Relaxed structures: Pnma Sb2S3(101) on Pm-3m SrTiO3(100)

1 cell of Sb2S3(101) on 4 of SrTiO3(100), with [010] along [010]; the film is strained by +1.6% and −2.6% in the plane and −0.2% along its normal. The learned potential PET-MAD placed the film on the substrate, for up to three pairs of terminations. DFT then relaxed up to 6 Å on each side of the interface, with the rest of the substrate held and the rest of the film rigid, and the same atoms of each slab alone.

The interface (60 O, 36 S, 24 Sb, 20 Sr and 20 Ti atoms), relaxed in r2SCAN+rVV10:
160
Lattice="3.902 0 0 0 15.6079 0 0 0 57.6" pbc="T T F"
O 1.948 1.948 7.081
O 1.948 5.85 7.081
O 1.948 9.752 7.081
O 1.948 13.654 7.081
Sr 0.004 0.002 7.29
Sr 0.004 3.904 7.29
Sr 0.004 7.806 7.29
Sr 0.004 11.708 7.29
O 3.901 1.949 9.027
Ti 1.952 1.952 8.982
O 1.95 3.9 9.027
Ti 1.952 5.854 8.982
O 3.901 5.851 9.027
O 1.95 7.802 9.027
Ti 1.952 9.756 8.982
O 3.901 9.753 9.027
O 1.95 11.704 9.027
Ti 1.952 13.658 8.982
O 3.901 13.655 9.027
O 1.95 15.606 9.027
Sr 0.002 0.001 11.035
O 1.95 1.949 10.993
Sr 0.002 3.903 11.035
O 1.95 5.851 10.993
Sr 0.002 7.805 11.035
O 1.95 9.753 10.993
Sr 0.002 11.707 11.035
O 1.95 13.655 10.993
O 1.951 0 12.928
O 0 1.951 12.928
Ti 1.951 1.951 12.928
O 1.951 3.902 12.928
O 0 5.853 12.928
Ti 1.951 5.853 12.928
O 1.951 7.804 12.928
O 0 9.755 12.928
Ti 1.951 9.755 12.928
O 1.951 11.706 12.928
O 0 13.657 12.928
Ti 1.951 13.657 12.928
Sr 0 0 14.879
O 1.951 1.951 14.879
Sr 0 3.902 14.879
O 1.951 5.853 14.879
Sr 0 7.804 14.879
O 1.951 9.755 14.879
Sr 0 11.706 14.879
O 1.951 13.657 14.879
O 1.951 0 16.83
O 0 1.951 16.83
Ti 1.951 1.951 16.83
O 1.951 3.902 16.83
O 0 5.853 16.83
Ti 1.951 5.853 16.83
O 1.951 7.804 16.83
O 0 9.755 16.83
Ti 1.951 9.755 16.83
O 1.951 11.706 16.83
O 0 13.657 16.83
Ti 1.951 13.657 16.83
Sr 0 0 18.781
O 1.951 1.951 18.781
Sr 0 3.902 18.781
O 1.951 5.853 18.781
Sr 0 7.804 18.781
O 1.951 9.755 18.781
Sr 0 11.706 18.781
O 1.951 13.657 18.781
O 3.888 1.924 20.693
Ti 1.948 1.993 20.729
O 1.959 3.901 20.706
O 0.035 5.868 20.693
Ti 1.943 5.867 20.732
O 1.97 7.833 20.75
O 0.01 9.762 20.74
Ti 1.929 9.768 20.693
O 1.957 11.694 20.668
Ti 1.926 13.659 20.731
O 3.892 13.636 20.768
O 1.942 15.564 20.775
Sr 3.875 0.115 22.648
O 1.891 1.95 22.631
O 2.06 5.86 22.633
Sr 0.018 3.935 22.731
Sr 0.001 7.781 22.715
O 1.966 9.892 22.71
Sr 3.858 11.697 22.683
O 1.903 13.443 22.753
O 0.145 5.877 24.409
O 1.893 15.547 24.408
O 3.814 1.92 24.473
O 1.957 3.89 24.495
O 2.03 7.817 24.54
Ti 1.894 9.683 24.535
Ti 2.022 2.067 24.584
Ti 1.923 5.883 24.577
O 0.058 9.765 24.589
Ti 1.868 13.817 24.62
O 3.845 13.392 24.78
O 2.047 11.564 25.121
Sb 3.538 12.132 26.547
S 2.859 5.729 26.938
S 1.389 1.809 27.037
S 1.833 13.825 27.142
Sb 1.263 4.387 28.138
Sb 3.03 0.751 28.631
S 1.513 9.933 28.612
Sb 3.379 8.093 29.233
S 3.104 3.058 29.711
S 3.489 12.641 29.978
S 1.446 6.295 30.052
S 1.316 0.304 30.632
Sb 1.55 11.181 30.777
S 3.388 8.84 31.531
Sb 1.443 2.557 31.73
Sb 1.323 6.685 32.572
S 3.274 5.048 32.7
Sb 3.276 14.839 32.981
S 3.272 1.746 33.313
S 3.274 11.88 33.675
S 1.323 14.8 34.643
S 1.326 9.309 35.005
Sb 1.323 11.815 35.34
S 1.317 6.017 35.618
Sb 3.274 4.383 35.75
Sb 3.28 8.576 36.7
S 1.322 2.248 36.777
Sb 3.277 0.236 37.243
S 3.273 10.883 37.571
S 1.327 14.203 38.06
S 3.274 4.826 38.256
S 1.324 8.131 38.732
Sb 1.322 3.182 39.065
S 3.274 1.162 39.53
Sb 1.317 10.434 39.615
Sb 1.323 14.643 40.564
S 3.274 13.005 40.692
Sb 3.276 7.189 40.973
S 3.272 9.703 41.305
S 3.274 4.229 41.668
S 1.323 7.15 42.635
S 1.326 1.659 42.997
Sb 1.323 4.165 43.333
S 1.317 13.975 43.611
Sb 3.274 12.341 43.742
Sb 3.277 0.935 44.707
S 1.323 10.156 44.816
Sb 3.27 8.174 45.309
S 3.275 3.254 45.532
S 1.325 6.512 46.163
S 3.27 12.776 46.25
S 1.328 0.51 46.658
Sb 1.316 11.157 47.054
Sb 1.325 2.757 47.619
S 3.272 9.166 47.556
Sb 1.318 6.938 48.612
S 3.271 5.377 48.994
Sb 3.278 15.109 49.033
S 3.276 1.987 49.287
S 1.326 14.786 50.587

The strained slab of Pnma Sb2S3(101) alone (36 S and 24 Sb atoms), relaxed in r2SCAN+rVV10:
60
Lattice="3.902 0 0 0 15.6079 0 0 0 38.4" pbc="T T F"
S 3.232 4.27 6.742
S 1.283 1.482 8.059
Sb 1.28 3.965 8.306
S 1.278 13.699 8.366
Sb 3.229 12.134 8.729
Sb 3.241 0.704 9.727
S 1.278 9.889 9.808
Sb 3.232 7.889 10.308
S 3.233 2.952 10.695
S 1.28 6.264 11.124
S 3.23 12.551 11.184
S 1.28 0.201 11.791
Sb 1.273 10.891 12.05
S 3.231 8.905 12.539
Sb 1.276 2.508 12.654
Sb 1.282 6.71 13.624
S 3.233 5.072 13.752
Sb 3.235 14.864 14.033
S 3.231 1.771 14.365
S 3.233 11.904 14.728
S 1.282 14.825 15.695
S 1.285 9.334 16.057
Sb 1.282 11.84 16.393
S 1.276 6.042 16.671
Sb 3.233 4.408 16.802
S 1.281 2.272 17.83
Sb 3.239 8.601 17.753
Sb 3.236 0.261 18.296
S 3.232 10.908 18.623
S 1.286 14.227 19.113
S 3.233 4.851 19.308
S 1.283 8.156 19.784
Sb 1.281 3.207 20.117
S 3.233 1.187 20.583
Sb 1.276 10.459 20.667
Sb 1.282 14.667 21.617
S 3.233 13.03 21.745
Sb 3.235 7.214 22.026
S 3.231 9.728 22.358
S 3.233 4.254 22.72
S 1.282 7.174 23.688
S 1.285 1.683 24.05
Sb 1.282 4.19 24.385
S 1.276 13.999 24.663
Sb 3.233 12.366 24.795
Sb 3.236 0.96 25.759
S 1.281 10.181 25.868
Sb 3.229 8.199 26.361
S 3.234 3.279 26.584
S 1.283 6.537 27.216
S 3.229 12.801 27.302
S 1.287 0.535 27.71
Sb 1.275 11.181 28.106
S 3.231 9.191 28.608
Sb 1.284 2.782 28.672
Sb 1.277 6.963 29.665
S 3.23 5.402 30.046
Sb 3.237 15.134 30.085
S 3.235 2.011 30.34
S 1.285 14.811 31.639

The interface (60 O, 36 S, 24 Sb, 20 Sr and 20 Ti atoms), relaxed in r2SCAN+rVV10:
160
Lattice="3.902 0 0 0 15.6079 0 0 0 57.6" pbc="T T F"
O 1.989 0.035 6.806
O 0.046 1.979 6.812
O 1.989 3.937 6.806
O 0.046 5.881 6.812
O 1.989 7.839 6.806
O 0.046 9.783 6.812
O 1.989 11.741 6.806
O 0.046 13.685 6.812
Ti 1.89 1.905 6.9
Ti 1.89 5.806 6.9
Ti 1.89 9.708 6.9
Ti 1.89 13.61 6.9
Sr 3.867 3.886 8.64
Sr 3.867 7.787 8.64
Sr 3.867 11.69 8.64
Sr 3.867 15.591 8.64
O 1.97 1.957 8.74
O 1.97 5.859 8.74
O 1.97 9.761 8.74
O 1.97 13.663 8.74
O 1.979 0.001 10.691
Ti 1.908 1.948 10.708
O 0.022 1.952 10.69
O 1.979 3.902 10.691
Ti 1.908 5.85 10.708
O 0.022 5.854 10.69
O 1.979 7.804 10.691
O 0.022 9.756 10.69
Ti 1.908 9.752 10.708
O 1.979 11.707 10.691
O 0.022 13.658 10.69
Ti 1.908 13.654 10.708
Sr 0 0 12.63
O 1.951 1.951 12.63
Sr 0 3.902 12.63
O 1.951 5.853 12.63
Sr 0 7.804 12.63
O 1.951 9.755 12.63
Sr 0 11.706 12.63
O 1.951 13.657 12.63
O 1.951 0 14.581
O 0 1.951 14.581
Ti 1.951 1.951 14.581
O 1.951 3.902 14.581
O 0 5.853 14.581
Ti 1.951 5.853 14.581
O 1.951 7.804 14.581
O 0 9.755 14.581
Ti 1.951 9.755 14.581
O 1.951 11.706 14.581
O 0 13.657 14.581
Ti 1.951 13.657 14.581
Sr 0 0 16.532
O 1.951 1.951 16.532
Sr 0 3.902 16.532
O 1.951 5.853 16.532
Sr 0 7.804 16.532
O 1.951 9.755 16.532
Sr 0 11.706 16.532
O 1.951 13.657 16.532
O 1.951 0 18.483
O 0 1.951 18.483
Ti 1.951 1.951 18.483
O 1.951 3.902 18.483
O 0 5.853 18.483
Ti 1.951 5.853 18.483
O 1.951 7.804 18.483
O 0 9.755 18.483
Ti 1.951 9.755 18.483
O 1.951 11.706 18.483
O 0 13.657 18.483
Ti 1.951 13.657 18.483
Sr 0 0.121 20.398
O 1.95 1.87 20.394
Sr 0 3.935 20.395
O 1.952 5.894 20.401
Sr 0 7.781 20.422
O 1.951 9.815 20.439
Sr 0 11.579 20.422
O 1.95 13.645 20.49
O 3.9 1.938 22.329
O 1.95 3.893 22.261
Ti 1.95 13.67 22.305
Ti 1.952 2.002 22.435
Ti 1.951 5.842 22.44
O 0.001 5.881 22.359
O 3.901 9.796 22.411
O 1.949 7.825 22.456
Ti 1.95 9.722 22.52
O 1.948 11.783 22.52
O 1.949 15.562 22.457
O 3.899 13.66 22.606
Sr 3.901 0.101 24.189
Sr 0.003 3.898 24.226
Sr 0 11.661 24.246
O 1.948 2.007 24.268
O 1.956 5.71 24.264
Sr 3.893 7.731 24.318
O 1.953 9.835 24.359
O 1.937 13.749 24.942
S 1.894 7.478 26.897
Sb 1.933 13.946 26.956
S 3.881 0.001 27.141
S 3.854 3.769 27.225
Sb 3.868 6.3 28.161
Sb 1.879 2.789 28.81
S 3.869 11.82 28.757
Sb 1.915 9.959 29.385
S 1.899 5.035 29.87
S 1.92 14.607 30.057
S 3.866 8.241 30.214
S 3.855 2.308 30.796
Sb 3.872 13.134 30.873
S 1.915 10.825 31.645
Sb 3.867 4.566 31.865
Sb 3.86 8.711 32.722
S 1.909 7.074 32.85
Sb 1.911 1.257 33.131
S 1.907 3.772 33.463
S 1.909 13.905 33.825
S 3.86 1.218 34.793
S 3.863 11.335 35.155
Sb 3.86 13.841 35.49
S 3.854 8.043 35.768
Sb 1.909 6.409 35.9
S 3.859 4.273 36.927
Sb 1.915 10.602 36.851
Sb 1.912 2.262 37.393
S 1.908 12.909 37.721
S 3.863 0.62 38.21
S 1.909 6.852 38.406
S 3.861 10.157 38.882
Sb 3.859 5.208 39.215
S 1.909 3.188 39.681
Sb 3.854 12.46 39.765
Sb 3.86 1.06 40.715
S 1.909 15.031 40.843
Sb 1.911 9.215 41.123
S 1.907 11.729 41.455
S 1.909 6.255 41.818
S 3.86 9.175 42.786
S 3.863 3.684 43.148
Sb 3.86 6.191 43.483
S 3.854 0.393 43.761
Sb 1.909 14.367 43.893
Sb 1.912 2.961 44.857
S 3.859 12.182 44.966
Sb 1.905 10.2 45.459
S 1.91 5.28 45.682
S 3.861 8.538 46.314
S 1.905 14.802 46.4
S 3.865 2.536 46.808
Sb 3.853 13.183 47.204
S 1.906 11.192 47.706
Sb 3.862 4.783 47.769
Sb 3.855 8.964 48.762
S 1.906 7.403 49.144
Sb 1.913 1.527 49.183
S 1.911 4.012 49.438
S 3.863 1.204 50.737
